Relaxed surfaces of ScMgAl2 (P4/mmm)

Miller indices refer to the conventional cell with roughly a = 4.2 Å, c = 4.2 Å. A slab's termination, or an adsorbate's site, needn't be the most stable one. Unless it was free, the lattice is the bulk crystal's, which may come from another functional.

A (111) slab (12 Al, 6 Mg and 6 Sc atoms), relaxed in r2SCAN+rVV10:
24
Lattice="5.9274 0 0 2.9275 5.154 0 0 0 27.0231" pbc="T T F"
Mg 7.345 4.275 7.23
Al 5.821 1.633 7.472
Sc 2.899 1.687 7.513
Al 4.295 4.255 7.472
Al 4.44 0.816 9.837
Al 2.903 3.458 9.837
Mg 1.449 0.843 9.919
Sc 5.899 3.434 9.861
Mg 4.337 2.524 12.261
Al 7.301 2.539 12.323
Al 5.813 5.094 12.323
Sc 8.773 5.106 12.314
Sc 2.864 1.667 14.709
Al 5.824 1.679 14.7
Al 4.337 4.235 14.7
Mg 7.3 4.249 14.762
Mg 1.334 0.776 17.104
Al 4.27 0.803 17.187
Al 2.807 3.316 17.187
Sc 5.738 3.34 17.163
Sc 8.738 5.086 19.51
Al 7.343 2.519 19.551
Al 5.817 5.14 19.551
Mg 4.292 2.498 19.794

A (100) slab (8 Al, 4 Mg and 4 Sc atoms), relaxed in r2SCAN+rVV10 with the first 8 atoms held:
16
Lattice="4.1656 0 0 0 4.2169 0 0 0 29.659" pbc="T T F"
Sc 0 0 11.667
Al 2.083 2.108 11.667
Al 2.083 0 13.775
Mg 0 2.108 13.775
Sc 0 0 15.884
Al 2.083 2.108 15.884
Al 2.083 0 17.992
Mg 0 2.108 17.992
Sc 0 0 7.349
Al 2.083 2.108 7.523
Al 2.083 0 9.479
Mg 0 2.108 9.527
Sc 0 0 20.085
Al 2.083 2.108 20.185
Al 2.083 0 22.049
Mg 0 2.108 22.36

A (101) slab (20 Al, 10 Mg and 10 Sc atoms), relaxed in r2SCAN+rVV10:
40
Lattice="5.9274 0 0 0 8.4337 0 0 0 29.7174" pbc="T T F"
Mg 4.492 6.325 7.381
Al 1.528 6.325 7.706
Al 5.918 4.344 8.909
Al 5.918 8.307 8.909
Sc 2.999 0.018 8.967
Sc 2.999 4.199 8.967
Mg 1.387 2.108 10.324
Al 4.387 2.108 10.346
Al 4.446 6.325 10.383
Mg 1.496 6.325 10.51
Al 2.886 0.032 11.909
Sc 5.847 0.012 11.902
Al 2.886 4.185 11.909
Sc 5.847 4.205 11.902
Al 1.403 2.108 13.349
Mg 4.357 2.108 13.371
Al 1.384 6.325 13.394
Mg 4.334 6.325 13.365
Sc 2.855 0 14.859
Al 5.819 0 14.859
Sc 2.855 4.217 14.859
Al 5.819 4.217 14.859
Al 4.326 2.108 16.323
Mg 1.353 6.325 16.346
Mg 1.376 2.108 16.352
Al 4.307 6.325 16.368
Al 2.824 4.249 17.808
Sc 5.79 4.228 17.815
Al 2.824 8.402 17.808
Sc 5.79 8.422 17.815
Mg 4.214 2.108 19.207
Al 1.264 2.108 19.334
Al 1.323 6.325 19.371
Mg 4.323 6.325 19.393
Sc 2.711 4.235 20.75
Sc 2.711 8.416 20.75
Al 5.72 0.127 20.809
Al 5.72 4.09 20.809
Al 4.182 2.108 22.011
Mg 1.218 2.108 22.337

A (211) slab (14 Al, 7 Mg and 7 Sc atoms), relaxed in r2SCAN+rVV10 with the first 12 atoms held:
28
Lattice="5.9274 0 0 0.0725 7.274 0 0 0 26.0669" pbc="T T F"
Sc 2.927 0.03 10.886
Al 5.891 0.03 10.886
Al 1.464 2.46 11.745
Mg 4.427 2.46 11.745
Al 2.964 4.889 12.604
Sc 5.927 4.889 12.604
Mg 1.427 0.045 13.463
Al 4.391 0.045 13.463
Sc 2.927 2.474 14.322
Al 5.891 2.474 14.322
Al 1.464 4.904 15.181
Mg 4.427 4.904 15.181
Sc 2.938 4.68 7.503
Al 5.899 4.972 7.54
Mg 4.347 0.045 8.116
Al 1.442 7.208 8.336
Sc 5.932 2.483 9.108
Al 2.923 2.412 9.203
Al 4.47 4.898 10.004
Mg 1.497 4.862 10.06
Al 2.872 0.044 16.017
Sc 5.832 0.065 16.017
Al 4.452 2.552 16.855
Mg 1.45 2.405 17.186
Al 0.096 4.886 17.677
Sc 3.033 4.92 17.733
Al 1.513 7.116 18.474
Mg 4.29 0.311 18.627
